Relaxed point defects in CaBiS2F (P4/nmm)

Each is one defect in a periodic cell, named by the atoms that it adds and removes. Nearby atoms may have rearranged, and its site needn't be the most stable one. Unless it was free, the lattice is the bulk crystal's, which may come from another functional.

One F vacancy (Bi16Ca16F15S32, charge +1), loosely relaxed in r2SCAN+rVV10:
79
Lattice="7.859 7.859 0 -7.859 7.859 0 0 0 13.7457" pbc="T T T"
F -0.969 8.838 0.035
F 6.864 8.837 0.037
Ca -2.965 4.926 1.285
Ca 0.999 4.892 1.287
Ca 1.012 8.838 1.32
Ca 4.881 8.838 1.32
Ca -2.966 12.751 1.286
Ca 0.998 12.783 1.286
Ca 0.817 0.981 1.486
Ca -2.784 8.84 1.483
S -4.913 6.939 2.438
S -4.913 10.738 2.44
S -1.012 2.971 2.498
S -0.958 6.848 2.499
S 2.946 6.848 2.488
S -0.957 10.829 2.499
S 2.946 10.83 2.487
S -1.01 14.707 2.499
Bi -0.994 2.954 5.005
Bi -4.914 6.899 4.962
Bi -0.965 6.867 5.007
Bi 2.945 6.871 4.991
Bi 6.862 6.866 5.006
Bi -4.914 10.784 4.958
Bi -0.969 10.812 5.007
Bi 2.945 10.804 4.988
S 0.977 0.979 5.365
S -2.948 4.916 5.376
S 0.981 4.905 5.378
S -2.942 8.839 5.363
S 0.984 8.841 5.373
S 4.911 8.841 5.372
S -2.946 12.765 5.377
S 0.984 12.775 5.377
S -0.98 2.946 8.364
S 2.947 2.95 8.377
S -4.912 6.867 8.378
S -0.989 6.872 8.364
S 2.949 6.872 8.368
S -0.986 10.807 8.364
S 2.948 10.809 8.368
S -0.978 14.732 8.364
Bi -2.938 4.896 8.734
Bi 0.975 4.924 8.731
Bi 4.917 4.922 8.732
Bi 0.981 8.836 8.749
Bi 0.971 12.753 8.732
Bi -6.855 8.84 8.787
Bi -2.969 8.84 8.786
Bi 4.91 8.837 8.751
S -2.922 4.883 11.241
S 0.956 4.935 11.241
S 0.957 12.742 11.24
S -2.921 12.794 11.244
S -6.814 8.838 11.302
S -3.01 8.838 11.303
S 0.957 8.838 11.254
S 4.938 8.838 11.255
Ca 2.946 3.107 12.257
Ca -4.913 6.711 12.258
Ca 2.947 6.904 12.42
Ca 2.947 10.772 12.42
Ca -0.965 2.926 12.456
Ca -1 6.891 12.455
Ca -0.999 10.785 12.455
Ca -0.964 14.749 12.457
F 1.081 2.844 13.742
F -0.982 4.909 13.744
F 2.947 4.922 13.707
F 0.982 6.873 13.742
F 4.911 6.874 13.742
F -6.778 6.971 13.742
F -3.047 6.971 13.743
F 2.947 8.838 13.744
F -3.047 10.703 13.744
F 0.982 10.803 13.742
F 4.912 10.802 13.741
F -0.984 12.767 13.744
F 2.947 12.753 13.706

One S vacancy (Bi16Ca16F16S31, charge +2), relaxed in r2SCAN+rVV10:
79
Lattice="7.859 7.859 0 -7.859 7.859 0 0 0 13.7457" pbc="T T T"
F -0.994 4.932 0.035
F 2.957 4.933 0.035
F -2.924 6.862 0.031
F 0.98 6.87 0
F 4.887 6.864 0.031
F -0.988 8.838 0.001
F 2.949 8.839 0.001
F -2.924 10.817 0.032
F 0.98 10.808 0
F 4.886 10.816 0.032
F -0.993 12.747 0.034
F 2.957 12.746 0.034
Ca 0.982 0.981 1.242
Ca 0.981 4.921 1.317
Ca -2.938 8.839 1.314
Ca 0.98 8.839 1.313
Ca 4.899 8.839 1.314
Ca 0.981 12.757 1.316
Ca -2.949 4.91 1.377
Ca 4.911 4.911 1.377
S -0.961 2.92 2.464
S -4.936 6.899 2.465
S -0.981 6.876 2.519
S 2.943 6.876 2.519
S 6.898 6.9 2.464
S -4.936 10.78 2.464
S -0.98 10.803 2.519
S 2.942 10.803 2.518
Bi -1.041 2.996 4.957
Bi -4.851 6.823 4.957
Bi 6.819 6.824 4.957
Bi -0.961 6.887 5.018
Bi 2.928 6.887 5.015
Bi -0.961 10.792 5.017
Bi 2.928 10.792 5.015
Bi -4.851 10.856 4.956
S -2.946 4.91 5.391
S 0.984 4.892 5.389
S -6.875 8.839 5.433
S -2.953 8.839 5.388
S 0.984 8.84 5.425
S 4.92 8.839 5.387
S -2.946 12.769 5.391
S 0.984 12.786 5.389
Bi 0.976 0.98 8.089
S -0.955 2.916 8.369
S -4.926 6.897 8.371
S -0.978 6.868 8.409
S 2.952 6.868 8.41
S 6.904 6.902 8.369
S -4.926 10.781 8.371
S -0.978 10.809 8.409
S 2.952 10.809 8.41
Bi -2.948 4.911 8.726
Bi -2.949 12.767 8.726
Bi 0.978 4.91 8.758
Bi -2.938 8.838 8.756
Bi 0.976 8.839 8.765
Bi 4.902 8.838 8.755
Bi 0.977 12.768 8.758
S -2.949 4.909 11.236
S 4.911 4.91 11.236
S 0.982 4.806 11.263
S -3.051 8.84 11.26
S 0.982 8.84 11.268
S 5.012 8.839 11.259
S 0.982 12.872 11.263
Ca -0.973 6.884 12.439
Ca 2.935 6.884 12.44
Ca -0.973 10.794 12.44
Ca 2.935 10.794 12.44
Ca -1.078 3.039 12.498
Ca 3.041 3.04 12.498
Ca -4.819 6.78 12.497
Ca 6.782 6.78 12.497
F -0.945 0.98 13.632
F 0.982 2.902 13.63
F -6.877 6.917 13.631
F -4.948 8.839 13.636

One Ca vacancy (Bi16Ca15F16S32, charge -2), loosely relaxed in r2SCAN+rVV10:
79
Lattice="7.859 7.859 0 -7.859 7.859 0 0 0 13.7457" pbc="T T T"
F -2.971 2.97 0.009
F -1.001 4.94 0.012
F 2.969 4.938 0.011
F -2.919 6.858 0.009
F 0.985 6.872 0.001
F 4.887 6.857 0.009
F -0.986 8.843 0.002
F 2.956 8.843 0.002
F -2.92 10.828 0.009
F 0.984 10.814 0.001
F -1.001 12.745 0.011
F 2.97 12.746 0.011
Ca -2.945 4.913 1.333
Ca 0.984 4.856 1.317
Ca 4.913 4.913 1.333
Ca -3.003 8.842 1.316
Ca 0.985 8.843 1.302
Ca 4.971 8.843 1.315
Ca 0.984 12.83 1.316
S -1.039 3.007 2.492
S 3.007 3.007 2.49
S -4.852 6.82 2.49
S 6.819 6.819 2.49
S -0.965 6.897 2.497
S 2.933 6.895 2.496
S -0.965 10.789 2.497
S 2.933 10.789 2.496
Bi -0.973 2.949 4.947
Bi 2.942 2.949 4.948
Bi -4.917 6.877 4.947
Bi -0.972 14.736 4.948
Bi -0.979 6.873 4.995
Bi 2.951 6.873 4.996
Bi -0.979 10.812 4.998
Bi 2.952 10.814 4.995
S 0.983 0.984 5.388
S -2.945 4.914 5.445
S 0.983 4.921 5.365
S 4.913 4.912 5.444
S -2.944 8.842 5.363
S 0.984 8.843 5.409
S 4.912 8.844 5.363
S 0.984 12.765 5.366
S -0.984 2.951 8.378
S 2.951 2.951 8.38
S -4.908 6.876 8.381
S -0.982 6.88 8.352
S 2.948 6.879 8.353
S 6.875 6.875 8.379
S -0.982 10.806 8.351
S 2.949 10.805 8.353
Bi 0.98 4.913 8.722
Bi -2.944 8.844 8.727
Bi 4.916 8.841 8.726
Bi 0.979 12.771 8.722
Bi 0.979 0.983 8.753
Bi -2.944 4.912 8.763
Bi 0.98 8.844 8.752
Bi -2.943 12.771 8.766
S 0.985 0.983 11.244
S 0.985 4.954 11.215
S -2.907 8.842 11.217
S 4.874 8.843 11.218
S 0.985 12.732 11.216
S -2.945 4.913 11.264
S 4.913 4.913 11.265
S 0.985 8.842 11.261
Ca -0.952 2.92 12.519
Ca 2.921 2.92 12.519
Ca -4.938 6.907 12.519
Ca -0.986 6.872 12.452
Ca 2.955 6.871 12.452
Ca 6.907 6.906 12.519
Ca -0.986 10.813 12.451
Ca 2.956 10.814 12.452
F 0.984 3.125 13.637
F -4.735 8.843 13.64
F 6.704 8.843 13.639
F 0.984 14.561 13.637

One Bi vacancy (Bi15Ca16F16S32, charge -3), relaxed in r2SCAN+rVV10:
79
Lattice="7.859 7.859 0 -7.859 7.859 0 0 0 13.7457" pbc="T T T"
F -0.975 4.919 0.001
F 2.942 4.918 0.002
F -2.943 6.883 0
F 4.91 6.883 -0.001
F -2.943 10.801 0
F 4.91 10.801 -0.001
F -0.976 12.765 0.001
F 2.943 12.765 0.001
F 0.982 3.002 0.086
F -4.859 8.842 0.087
F 6.826 8.842 0.086
F 0.982 14.682 0.084
Ca 0.982 0.983 1.242
Ca -2.946 4.912 1.262
Ca 0.983 4.928 1.317
Ca 4.912 4.912 1.262
Ca -2.933 8.842 1.317
Ca 0.983 8.842 1.283
Ca 4.899 8.842 1.316
Ca 0.983 12.756 1.317
S -1.001 2.967 2.533
S 2.965 2.967 2.533
S -4.894 6.857 2.533
S -0.975 6.887 2.515
S 2.939 6.887 2.513
S 6.859 6.857 2.533
S -0.975 10.796 2.514
S 2.939 10.796 2.513
Bi -0.989 6.872 5.04
Bi 2.953 6.872 5.037
Bi -0.988 10.811 5.038
Bi 2.953 10.811 5.036
Bi -0.967 2.937 5.057
Bi 2.931 2.937 5.055
Bi -4.928 6.886 5.057
Bi -0.967 14.745 5.057
S 0.982 0.982 5.338
S -2.949 4.911 5.356
S 0.982 4.921 5.352
S 4.91 4.911 5.356
S -2.948 8.842 5.354
S 0.982 8.842 5.366
S 4.909 8.841 5.352
S 0.982 12.761 5.352
S -0.981 2.959 8.315
S 2.941 2.959 8.317
S -4.917 6.863 8.316
S -0.994 6.895 8.334
S 2.956 6.894 8.336
S -0.996 10.788 8.336
S 2.956 10.787 8.337
S -0.98 14.724 8.314
Bi 0.977 4.764 8.743
Bi -2.944 4.915 8.687
Bi 4.914 4.913 8.688
Bi -3.112 8.839 8.748
Bi 0.979 8.84 8.735
Bi 5.08 8.839 8.748
Bi 0.979 12.923 8.743
S -2.947 4.912 11.231
S 4.912 4.911 11.231
S 0.984 4.925 11.263
S -2.938 8.842 11.265
S 0.984 8.843 11.257
S 4.905 8.842 11.264
S 0.984 12.757 11.263
S -6.874 8.842 11.356
Ca -0.895 2.864 12.368
Ca 2.862 2.863 12.37
Ca -1.002 6.858 12.399
Ca 2.968 6.858 12.4
Ca -4.996 6.961 12.37
Ca -1.002 10.825 12.399
Ca 2.968 10.825 12.4
Ca -0.895 14.82 12.368
F 0.983 6.882 13.741
F -0.979 8.842 13.742
F 2.946 8.842 13.742
F 0.983 10.802 13.741

One Bi vacancy (Bi15Ca16F16S32, charge -2, atomic moments summing to 0.6 μB), relaxed in r2SCAN+rVV10:
79
Lattice="7.859 7.859 0 -7.859 7.859 0 0 0 13.7457" pbc="T T T"
F -0.966 0.983 0.001
F -2.946 2.949 0.003
F 0.983 2.934 -0.001
F -4.909 4.911 0.005
F -0.983 4.913 0.005
F 2.95 4.913 0.005
F -6.876 6.891 -0.001
F -2.948 6.876 0.004
F 4.913 6.876 0.004
F -4.927 8.842 0.001
F -2.948 10.808 0.004
F -0.983 12.77 0.005
Ca 0.982 0.983 1.336
Ca -2.947 4.912 1.306
Ca 0.983 4.9 1.296
Ca 4.912 4.912 1.306
Ca -2.962 8.842 1.296
Ca 0.983 8.842 1.288
Ca 4.927 8.842 1.295
Ca 0.983 12.784 1.296
S -0.987 2.953 2.523
S 2.952 2.954 2.524
S -4.907 6.87 2.523
S -0.979 6.881 2.506
S 2.944 6.882 2.506
S 6.872 6.871 2.523
S -0.979 10.801 2.507
S 2.944 10.801 2.506
Bi -0.987 6.873 5.026
Bi 2.952 6.873 5.025
Bi -0.987 10.81 5.027
Bi 2.952 10.81 5.026
Bi -0.967 2.936 5.056
Bi 2.931 2.936 5.056
Bi -4.927 6.888 5.056
Bi -0.967 14.747 5.055
S 0.981 0.982 5.345
S -2.948 4.912 5.354
S 0.982 4.917 5.364
S 4.911 4.912 5.355
S -2.949 8.842 5.364
S 0.982 8.841 5.365
S 4.912 8.841 5.363
S 0.982 12.766 5.364
S -0.974 2.951 8.364
S 2.936 2.952 8.363
S -4.923 6.873 8.364
S -0.997 6.892 8.355
S 2.957 6.891 8.356
S -0.997 10.791 8.355
S 2.957 10.791 8.356
S -0.974 14.733 8.364
Bi 0.981 4.781 8.739
Bi -2.947 4.912 8.687
Bi 4.913 4.911 8.688
Bi -3.092 8.842 8.742
Bi 0.98 8.842 8.738
Bi 5.058 8.842 8.741
Bi 0.981 12.901 8.739
S -2.947 4.912 11.237
S 4.912 4.912 11.238
S 0.983 0.983 11.291
S 0.984 4.91 11.266
S -2.954 8.842 11.266
S 0.984 8.842 11.26
S 4.92 8.842 11.266
S 0.984 12.773 11.266
Ca -0.987 2.954 12.383
Ca 2.953 2.954 12.384
Ca -4.906 6.87 12.384
Ca -0.99 6.87 12.401
Ca 2.956 6.87 12.401
Ca -0.99 10.813 12.401
Ca 2.956 10.813 12.401
Ca -0.987 14.729 12.383
F 0.983 6.873 13.742
F -0.987 8.842 13.744
F 2.953 8.841 13.744
F 0.983 10.81 13.743

One interstitial F atom (Bi16Ca16F17S32, charge +1), relaxed in r2SCAN+rVV10:
81
Lattice="7.859 7.859 0 -7.859 7.859 0 0 0 13.7457" pbc="T T T"
F -6.821 6.873 0.023
F -2.994 6.871 0.029
F 2.955 8.893 0.032
Ca -2.783 4.841 1.076
Ca 0.831 12.702 1.074
Ca 0.892 8.81 1.23
Ca 5.018 8.809 1.228
Ca 1.014 4.941 1.265
Ca 4.896 4.942 1.264
Ca -6.772 8.859 1.361
Ca -3.04 8.859 1.36
S -0.981 10.817 2.449
S -0.971 2.956 2.451
S 2.956 3.151 2.46
S -1.058 6.865 2.476
S 2.955 7.062 2.467
S -0.899 14.722 2.479
S -4.908 5.385 2.681
F -4.939 7.965 2.651
S 2.959 11.151 2.766
Bi 2.951 3.014 4.948
Bi -4.911 6.877 4.874
Bi -0.968 2.998 4.955
Bi -0.976 6.931 4.991
Bi 2.948 6.94 4.965
Bi 6.877 6.931 4.99
Bi -0.992 10.85 4.956
S 0.962 1.039 5.32
S 0.974 4.973 5.337
S 4.903 4.973 5.337
S -2.946 8.893 5.294
S 0.998 8.934 5.374
S 4.878 8.935 5.378
Bi 2.954 10.878 5.462
S -2.951 5.014 5.595
S 0.96 12.871 5.586
S -4.92 6.914 8.145
S -0.989 2.985 8.348
S 2.946 2.973 8.292
S -0.983 6.912 8.338
S 2.942 6.916 8.322
S 6.876 6.906 8.34
S -0.98 10.839 8.344
S 2.941 10.841 8.445
Bi 0.997 1.004 8.684
Bi 1.004 4.926 8.705
Bi 4.898 4.929 8.703
Bi 0.968 8.842 8.735
Bi 4.936 8.842 8.735
Bi -2.957 8.862 8.682
Bi -2.911 4.949 8.764
Bi 0.953 12.811 8.763
S 1.008 4.922 11.201
S 4.902 4.921 11.2
S -6.831 8.813 11.188
S -2.978 8.812 11.185
S 0.97 8.834 11.236
S 4.938 8.835 11.238
S -2.928 4.917 11.266
S 0.979 12.776 11.263
Ca -0.896 2.906 12.353
Ca -4.904 6.849 12.422
Ca -0.993 6.898 12.367
Ca 2.956 6.9 12.397
Ca -4.904 10.803 12.401
Ca -1.054 10.765 12.353
Ca 2.954 10.762 12.358
Ca -0.952 14.757 12.365
F -0.88 4.91 13.636
F 2.952 12.667 13.641
F -1.07 12.768 13.633
F -0.898 0.966 13.709
F 1.026 2.941 13.72
F 2.955 4.959 13.699
F 0.975 6.9 13.701
F 4.937 6.9 13.699
F -4.897 8.834 13.732
F -1.052 8.823 13.709
F 0.94 10.738 13.683
F 4.969 10.738 13.682
F -2.973 10.803 13.718

One interstitial F atom (Bi16Ca16F17S32, charge -1), loosely relaxed in r2SCAN+rVV10:
81
Lattice="7.859 7.859 0 -7.859 7.859 0 0 0 13.7457" pbc="T T T"
F -0.979 0.983 0.044
F 0.996 2.935 -0.001
F -0.981 4.912 0
F -6.864 6.889 -0.001
F -2.96 6.889 -0.001
F -4.911 8.842 0.002
F -0.984 8.842 0.045
F -2.96 10.794 -0.001
F -0.981 12.77 0
Ca -2.96 4.918 1.284
Ca 0.996 4.905 1.285
Ca 4.9 4.906 1.285
Ca 0.993 8.842 1.32
Ca 4.903 8.841 1.321
Ca 0.996 12.778 1.285
Ca -6.861 8.842 1.372
Ca -2.962 8.842 1.372
S -1.06 3.016 2.47
S 2.947 3.033 2.501
S -4.911 6.791 2.497
S -0.906 6.808 2.469
S 6.8 6.807 2.47
S 2.946 6.877 2.499
S 2.947 10.805 2.498
S -0.905 10.875 2.47
S 0.931 0.982 4.544
S -2.897 8.843 4.547
Bi -0.995 2.954 4.969
Bi -0.973 6.867 4.975
Bi 2.947 6.854 4.996
Bi 6.867 6.871 4.965
Bi -4.913 6.988 5.016
Bi -4.916 10.689 5.015
Bi -0.97 10.813 4.968
Bi 2.949 10.83 4.997
S -2.949 4.931 5.404
S 0.99 4.884 5.404
S 0.993 8.843 5.369
S 4.907 8.839 5.37
S -2.948 12.746 5.406
S 0.982 12.792 5.403
F -4.917 8.833 6.861
S -0.955 2.942 8.331
S -1.008 6.882 8.331
S -1.008 10.805 8.33
S -0.957 14.74 8.331
S 2.951 6.888 8.381
S 2.949 10.791 8.383
Bi -6.759 8.84 8.733
Bi -3.064 8.837 8.731
Bi 0.949 8.841 8.739
Bi 4.941 8.845 8.739
Bi -2.936 4.898 8.765
Bi 0.966 4.931 8.77
Bi 4.923 4.926 8.773
Bi 0.974 12.753 8.767
S 2.949 2.999 9.188
S -4.912 6.827 9.2
S 0.892 0.983 11.25
S 0.984 8.841 11.245
S 4.914 8.841 11.242
S -2.876 4.838 11.273
S 0.914 4.986 11.271
S 4.983 4.986 11.272
S -2.856 8.842 11.252
S 0.913 12.697 11.271
Ca -4.911 6.893 12.378
Ca 2.948 6.885 12.423
Ca -4.911 10.791 12.377
Ca 2.948 10.797 12.423
Ca -0.975 2.935 12.462
Ca -0.987 6.89 12.462
Ca 6.884 6.889 12.463
Ca -0.988 10.793 12.462
F -4.911 4.915 13.702
F 2.948 4.908 13.703
F 0.999 6.891 13.743
F 4.897 6.891 13.743
F 2.948 8.841 13.743
F 0.998 10.792 13.743
F 4.897 10.791 13.743

One interstitial S atom (Bi16Ca16F16S33, charge -2), relaxed in r2SCAN+rVV10:
81
Lattice="7.859 7.859 0 -7.859 7.859 0 0 0 13.7457" pbc="T T T"
F 0.968 2.975 0
F -4.899 8.847 0.003
F -2.921 10.83 -0.001
F 0.965 14.712 -0.001
F -0.942 8.843 0.071
F 6.84 8.842 0.074
Ca -2.958 4.91 1.276
Ca 1.004 4.917 1.281
Ca 4.899 4.915 1.28
Ca -6.861 8.845 1.304
Ca -2.947 8.846 1.324
Ca 1.007 8.842 1.338
Ca 4.892 8.842 1.339
Ca 1.002 12.767 1.278
S 2.955 3.044 2.334
S -4.905 6.781 2.316
S -1.09 3.042 2.463
S -0.874 6.785 2.469
S 6.771 6.781 2.467
S 2.95 6.885 2.504
S 2.95 10.797 2.503
S -0.873 10.897 2.466
S 0.937 0.98 4.244
S -2.894 8.839 4.299
Bi -4.912 6.927 4.852
Bi -4.914 10.726 4.869
Bi -0.946 2.928 4.953
Bi 2.952 6.843 5.006
Bi -1.003 6.879 4.961
Bi -1.005 10.794 4.957
Bi 2.953 10.826 5.005
Bi -0.948 14.745 4.957
S -2.93 4.906 5.393
S 0.98 4.907 5.389
S 0.986 8.838 5.365
S 4.92 8.837 5.362
S -2.93 12.768 5.396
S 0.981 12.767 5.386
S -4.979 8.81 6.87
S -0.982 2.966 8.337
S -0.988 6.862 8.338
S -0.985 10.827 8.337
S -0.98 14.722 8.34
S 2.945 6.888 8.381
S 2.945 10.798 8.384
Bi 0.928 8.842 8.738
Bi 4.932 8.843 8.733
Bi -2.971 4.939 8.788
Bi 0.977 4.899 8.776
Bi 4.889 4.892 8.788
Bi 0.979 12.79 8.776
Bi -6.839 8.844 8.908
Bi -3.059 8.842 8.881
S 2.948 2.986 9.466
S -4.911 6.844 9.493
S 0.992 8.843 11.236
S 4.906 8.843 11.235
S -2.854 4.802 11.277
S 0.894 5.017 11.267
S 5.003 5.022 11.277
S 0.892 12.667 11.267
S 0.882 0.986 11.441
S -2.838 8.845 11.413
Ca -4.902 6.891 12.441
Ca 2.949 6.898 12.406
Ca -4.902 10.798 12.43
Ca 2.949 10.785 12.405
Ca -0.982 2.934 12.47
Ca -0.975 6.897 12.464
Ca 6.875 6.893 12.469
Ca -0.976 10.789 12.465
F -0.976 4.915 13.743
F 2.951 4.948 13.676
F -2.919 6.858 13.744
F 1.009 6.901 13.743
F 4.89 6.901 13.744
F 2.95 8.842 13.743
F 1.009 10.784 13.742
F 4.89 10.783 13.743
F 2.95 12.734 13.673
F -0.977 12.771 13.743

One interstitial S atom (Bi16Ca16F16S33, charge -1, atomic moments summing to 0.7 μB), relaxed in r2SCAN+rVV10:
81
Lattice="7.859 7.859 0 -7.859 7.859 0 0 0 13.7457" pbc="T T T"
F -0.959 8.842 0.056
F 6.857 8.842 0.051
Ca -2.956 4.904 1.273
Ca 0.996 4.918 1.273
Ca 4.902 4.919 1.274
Ca -6.871 8.842 1.325
Ca -2.946 8.842 1.334
Ca 1.002 8.841 1.332
Ca 4.896 8.841 1.331
Ca 0.995 12.764 1.273
S 2.95 3.028 2.323
S -4.909 6.794 2.321
S -1.066 3.025 2.459
S -0.9 6.803 2.467
S 6.793 6.798 2.459
S 2.948 6.882 2.505
S 2.948 10.8 2.505
S -0.899 10.878 2.467
S 0.92 0.982 4.399
S -2.893 8.84 4.453
Bi -4.915 6.881 4.836
Bi -4.915 10.798 4.838
Bi -0.969 2.943 4.951
Bi -0.987 6.875 4.961
Bi 2.952 6.863 5.003
Bi -0.987 10.806 4.961
Bi 2.952 10.817 5.003
Bi -0.969 14.738 4.951
S -2.943 4.917 5.392
S 0.981 4.908 5.388
S 0.986 8.841 5.371
S 4.916 8.84 5.368
S -2.943 12.764 5.393
S 0.982 12.773 5.387
S -4.947 8.838 6.869
S -0.946 2.936 8.328
S -1.008 6.877 8.335
S -1.008 10.806 8.335
S -0.945 14.748 8.328
S 2.949 6.883 8.383
S 2.95 10.801 8.384
Bi 0.938 8.842 8.739
Bi 4.93 8.842 8.737
Bi -2.974 4.928 8.8
Bi 0.987 4.905 8.786
Bi 4.885 4.898 8.799
Bi 0.987 12.779 8.786
Bi -6.833 8.842 8.869
Bi -3.036 8.841 8.872
S 2.957 3.01 9.457
S -4.903 6.814 9.46
S 0.985 8.842 11.236
S 4.912 8.841 11.234
S -2.855 4.807 11.282
S 0.895 5.01 11.273
S 5.004 5.016 11.282
S 0.894 12.673 11.273
S 0.886 0.983 11.377
S -2.842 8.842 11.378
Ca -4.903 6.87 12.435
Ca 2.948 6.902 12.409
Ca -4.903 10.813 12.434
Ca 2.948 10.78 12.408
Ca -0.99 2.937 12.468
Ca -0.97 6.89 12.467
Ca 6.869 6.887 12.468
Ca -0.97 10.793 12.467
F 0.969 2.958 13.73
F -0.979 4.913 13.744
F 2.949 4.948 13.68
F -2.925 6.867 13.735
F 1.005 6.901 13.743
F 4.891 6.901 13.743
F -4.906 8.841 13.727
F 2.949 8.841 13.743
F -2.926 10.816 13.736
F 1.005 10.782 13.743
F 4.891 10.781 13.742
F 2.949 12.733 13.679
F -0.979 12.77 13.744
F 0.969 14.725 13.729

One interstitial Ca atom (Bi16Ca17F16S32, charge +2), loosely relaxed in r2SCAN+rVV10:
81
Lattice="7.859 7.859 0 -7.859 7.859 0 0 0 13.7457" pbc="T T T"
Ca -6.868 8.841 0.355
Ca -2.918 4.914 1.281
Ca 1.011 4.937 1.286
Ca -2.894 8.84 1.284
Ca 1.014 8.841 1.294
Ca 4.915 8.841 1.286
Ca 1.011 12.744 1.285
Ca -2.918 12.766 1.281
S -0.964 6.863 2.488
S 2.988 6.864 2.486
S -0.964 10.818 2.489
S 2.988 10.818 2.487
S -0.883 2.875 2.572
S -4.937 6.935 2.58
S -4.937 10.746 2.58
S -0.883 14.806 2.572
Ca -6.828 8.84 3.161
Bi -0.928 6.889 4.98
Bi 2.955 6.891 4.98
Bi -0.929 10.795 4.982
Bi 2.954 10.79 4.979
Bi -1.011 2.999 5.156
Bi -4.815 6.819 5.165
Bi -4.814 10.864 5.166
Bi -1.012 14.682 5.157
S -2.934 4.909 5.381
S 0.991 4.905 5.387
S -2.933 8.841 5.392
S 0.994 8.841 5.353
S 4.919 8.842 5.38
S -2.935 12.775 5.382
S 0.992 12.777 5.387
S 0.98 0.983 5.738
S -0.966 6.873 8.316
S 2.96 6.875 8.313
S -0.965 10.809 8.315
S 2.961 10.81 8.312
S -0.968 2.946 8.395
S -4.896 6.88 8.398
S -4.896 10.802 8.398
S -0.966 14.738 8.396
Bi -2.931 4.911 8.713
Bi 1 4.94 8.718
Bi -2.896 8.844 8.724
Bi 4.892 8.84 8.715
Bi 0.997 12.741 8.719
Bi -2.931 12.77 8.712
Bi -6.862 8.842 8.803
Bi 1 8.842 8.753
S -2.924 4.914 11.214
S 1.006 4.944 11.213
S -2.892 8.84 11.22
S 1.006 8.841 11.244
S 4.9 8.841 11.21
S 1.006 12.738 11.213
S -2.924 12.767 11.215
S -6.857 8.841 11.322
Ca -1.052 3.044 12.298
Ca -4.796 6.787 12.305
Ca -4.796 10.893 12.306
Ca -1.052 14.637 12.299
Ca -0.942 6.888 12.426
Ca 2.964 6.887 12.425
Ca -0.942 10.793 12.426
Ca 2.964 10.794 12.425
F 1.006 3.091 13.6
F -4.752 8.841 13.609
F 6.747 8.84 13.59
F 1.005 14.59 13.6
F -2.918 2.967 13.739
F -4.866 4.912 13.74
F -0.97 4.914 13.74
F 2.992 4.91 13.74
F -2.919 6.86 13.738
F 1.013 6.88 13.739
F 4.941 6.855 13.739
F -0.951 8.841 13.744
F 2.976 8.84 13.739
F -2.92 10.821 13.738
F 1.013 10.801 13.739
F -0.971 12.766 13.74

One interstitial Ca atom (Bi16Ca17F16S32, charge +1, atomic moments summing to 0.7 μB), loosely relaxed in r2SCAN+rVV10:
81
Lattice="7.859 7.859 0 -7.859 7.859 0 0 0 13.7457" pbc="T T T"
Ca -6.861 8.841 0.396
Ca -2.918 4.913 1.284
Ca 1.013 4.929 1.293
Ca -2.9 8.841 1.29
Ca 1.014 8.841 1.299
Ca 4.921 8.841 1.29
Ca -2.918 12.769 1.284
Ca 1.013 12.752 1.293
S -0.965 6.862 2.483
S 2.99 6.862 2.482
S -0.965 10.82 2.483
S 2.99 10.82 2.481
S -0.884 2.869 2.555
S -4.941 6.946 2.562
S -4.941 10.736 2.562
S -0.884 14.813 2.555
Ca -6.839 8.841 3.223
Bi -0.941 6.891 4.987
Bi 2.965 6.893 4.985
Bi -0.941 10.791 4.987
Bi 2.966 10.789 4.985
Bi -1.01 3.002 5.16
Bi -4.829 6.825 5.166
Bi -4.829 10.857 5.166
Bi -1.009 14.68 5.161
S -2.938 4.91 5.407
S 0.996 4.942 5.382
S -2.963 8.841 5.406
S 0.994 8.841 5.368
S 4.953 8.841 5.394
S 0.995 12.74 5.382
S -2.939 12.772 5.407
S 0.968 0.982 5.793
S -0.971 6.883 8.316
S 2.969 6.882 8.315
S -0.972 10.799 8.316
S 2.969 10.801 8.315
S -0.963 2.955 8.386
S -4.901 6.872 8.391
S -4.901 10.811 8.391
S -0.963 14.727 8.386
Bi -2.928 4.913 8.703
Bi 0.998 4.944 8.703
Bi -2.9 8.841 8.711
Bi 1.001 8.841 8.742
Bi 4.907 8.841 8.702
Bi 0.998 12.739 8.703
Bi -2.928 12.77 8.703
Bi -6.862 8.841 8.801
S -2.924 4.913 11.215
S 1.006 4.945 11.204
S -2.891 8.841 11.212
S 1.006 8.841 11.243
S 4.898 8.841 11.204
S 1.006 12.737 11.204
S -2.924 12.768 11.215
S -6.86 8.841 11.333
Ca -1.047 3.038 12.299
Ca -4.799 6.79 12.305
Ca -4.799 10.891 12.305
Ca -1.047 14.643 12.299
Ca -0.942 6.887 12.425
Ca 2.964 6.886 12.423
Ca -0.942 10.795 12.425
Ca 2.964 10.795 12.423
F 1.009 3.088 13.594
F -4.75 8.841 13.602
F 6.755 8.84 13.589
F 1.009 14.593 13.594
F -2.92 2.966 13.731
F -4.867 4.913 13.737
F -0.968 4.911 13.736
F 2.992 4.909 13.737
F -2.917 6.86 13.731
F 1.013 6.876 13.735
F 4.939 6.857 13.73
F -0.948 8.84 13.741
F 2.976 8.84 13.737
F -2.917 10.821 13.731
F 1.013 10.805 13.735
F -0.968 12.77 13.736
